Relaxed structures: Ta10Nb3

Films of Ta10Nb3 with (010) faces were cut to different thicknesses. Each has the bulk's composition, and bare surfaces. Indices refer to the conventional cell of the ordered crystal (P-1). On the cubic axes of the simpler crystal in which Nb and Ta aren't told apart, (010) is of the type {732}. The in-plane lattice was held at the bulk's, and all atoms relaxed.

The (010) surface of Ta10Nb3 (P-1), 5.4 Å film, relaxed in r2SCAN:
13
Lattice="8.0817 -0.0098 0 -1.3313 5.3126 0 0 0 17.9609" pbc="T T F"
Ta 6.87 0.775 6.754
Ta 4.196 1.517 7.043
Ta 1.416 2.296 7.419
Nb 6.79 3.252 7.723
Ta 4.072 4.109 8.165
Ta 1.407 4.956 8.567
Nb 0.027 0.51 8.98
Ta 5.397 1.366 9.394
Ta 2.731 2.213 9.796
Nb 0.014 3.07 10.238
Ta 5.388 4.026 10.542
Ta 2.607 4.805 10.918
Ta 1.265 0.234 11.207

The (010) surface of Ta10Nb3 (P-1), 5.4 Å film, relaxed in PBEsol:
13
Lattice="8.0289 -0.0032 0 -1.3182 5.2725 0 0 0 17.9609" pbc="T T F"
Ta 6.812 0.776 6.762
Ta 4.169 1.512 7.053
Ta 1.414 2.277 7.43
Nb 6.738 3.237 7.743
Ta 4.046 4.082 8.163
Ta 1.395 4.916 8.557
Nb 0.027 0.506 8.98
Ta 5.369 1.365 9.403
Ta 2.718 2.199 9.798
Nb 0.026 3.044 10.218
Ta 5.35 4.004 10.531
Ta 2.595 4.769 10.907
Ta 1.271 0.232 11.199

The (010) surface of Ta10Nb3 (P-1), 10.8 Å film, relaxed in r2SCAN:
26
Lattice="8.0817 -0.0098 0 -1.3313 5.3126 0 0 0 23.3763" pbc="T T F"
Ta 6.9 0.701 6.794
Ta 4.25 1.392 6.988
Ta 1.552 2.247 7.396
Nb 6.858 3.21 7.692
Ta 4.095 4.051 8.108
Ta 1.449 4.913 8.527
Nb 0.06 0.5 9.007
Ta 5.455 1.334 9.381
Ta 2.792 2.201 9.78
Nb 0.104 3.043 10.174
Ta 5.489 3.91 10.683
Ta 2.801 4.77 11.08
Ta 1.414 0.291 11.458
Ta 6.748 1.228 11.918
Ta 4.029 2.062 12.297
Ta 1.341 2.921 12.693
Nb 6.726 3.788 13.202
Ta 4.038 4.63 13.597
Ta 2.706 0.185 13.995
Nb 0.019 1.029 14.369
Ta 5.381 1.919 14.849
Ta 2.736 2.78 15.269
Nb -0.028 3.621 15.684
Ta 5.278 4.585 15.98
Ta 3.911 0.127 16.388
Ta 1.262 0.818 16.582

The (010) surface of Ta10Nb3 (P-1), 10.8 Å film, relaxed in PBEsol:
26
Lattice="8.0289 -0.0032 0 -1.3182 5.2725 0 0 0 23.3763" pbc="T T F"
Ta 6.857 0.7 6.82
Ta 4.223 1.413 7.03
Ta 1.533 2.234 7.423
Nb 6.814 3.193 7.729
Ta 4.074 4.032 8.139
Ta 1.445 4.876 8.546
Nb 0.065 0.498 9.029
Ta 5.424 1.332 9.405
Ta 2.775 2.186 9.796
Nb 0.106 3.023 10.187
Ta 5.457 3.887 10.687
Ta 2.782 4.738 11.08
Ta 1.403 0.292 11.462
Ta 6.707 1.223 11.914
Ta 4.009 2.048 12.296
Ta 1.334 2.899 12.689
Nb 6.685 3.764 13.19
Ta 4.017 4.601 13.58
Ta 2.685 0.182 13.972
Nb 0.016 1.02 14.348
Ta 5.346 1.911 14.831
Ta 2.717 2.754 15.237
Nb -0.023 3.593 15.647
Ta 5.258 4.552 15.953
Ta 3.886 0.101 16.346
Ta 1.252 0.814 16.557

The (010) surface of Ta10Nb3 (P-1), 16.2 Å film, relaxed in r2SCAN:
39
Lattice="8.0817 -0.0098 0 -1.3313 5.3126 0 0 0 28.7918" pbc="T T F"
Ta 6.879 0.727 6.772
Ta 4.231 1.414 6.966
Ta 1.53 2.252 7.382
Nb 6.848 3.236 7.666
Ta 4.089 4.07 8.074
Ta 1.449 4.932 8.501
Nb 0.064 0.509 8.982
Ta 5.456 1.337 9.361
Ta 2.793 2.214 9.767
Nb 0.106 3.063 10.148
Ta 5.487 3.918 10.644
Ta 2.793 4.774 11.04
Ta 1.409 0.299 11.445
Ta 6.774 1.221 11.909
Ta 4.069 2.037 12.279
Ta 1.385 2.901 12.671
Nb 6.79 3.79 13.16
Ta 4.098 4.6 13.564
Ta 2.746 0.161 13.991
Nb 0.053 1.019 14.396
Ta 5.442 1.867 14.801
Ta 2.759 2.741 15.228
Nb 0.066 3.551 15.631
Ta 5.472 4.44 16.121
Ta 2.788 5.304 16.513
Ta 1.414 0.807 16.883
Ta 6.779 1.729 17.347
Ta 4.064 2.567 17.752
Ta 1.37 3.423 18.148
Nb 6.751 4.278 18.643
Ta 4.064 5.127 19.025
Ta 2.732 0.692 19.431
Nb 0.042 1.529 19.81
Ta 5.408 2.409 20.29
Ta 2.767 3.271 20.717
Nb 0.008 4.105 21.126
Ta 5.327 5.089 21.41
Ta 3.957 0.614 21.826
Ta 1.309 1.302 22.019

The (010) surface of Ta10Nb3 (P-1), 16.2 Å film, relaxed in PBEsol:
39
Lattice="8.0289 -0.0032 0 -1.3182 5.2725 0 0 0 28.7918" pbc="T T F"
Ta 6.837 0.719 6.823
Ta 4.201 1.423 7.036
Ta 1.506 2.237 7.436
Nb 6.798 3.212 7.728
Ta 4.066 4.043 8.134
Ta 1.438 4.89 8.543
Nb 0.064 0.501 9.03
Ta 5.421 1.329 9.408
Ta 2.769 2.195 9.806
Nb 0.103 3.039 10.187
Ta 5.449 3.891 10.673
Ta 2.771 4.738 11.067
Ta 1.395 0.297 11.474
Ta 6.729 1.213 11.93
Ta 4.044 2.023 12.302
Ta 1.374 2.879 12.688
Nb 6.745 3.764 13.169
Ta 4.072 4.572 13.57
Ta 2.727 0.158 13.994
Nb 0.054 1.012 14.396
Ta 5.409 1.862 14.798
Ta 2.745 2.721 15.221
Nb 0.073 3.528 15.623
Ta 5.444 4.414 16.103
Ta 2.774 5.269 16.49
Ta 1.407 0.807 16.862
Ta 6.741 1.724 17.318
Ta 4.047 2.555 17.725
Ta 1.369 3.401 18.119
Nb 6.715 4.254 18.605
Ta 4.049 5.098 18.986
Ta 2.716 0.691 19.384
Nb 0.043 1.522 19.762
Ta 5.38 2.403 20.248
Ta 2.752 3.249 20.658
Nb 0.02 4.081 21.064
Ta 5.312 5.056 21.356
Ta 3.935 0.597 21.756
Ta 1.3 1.301 21.968
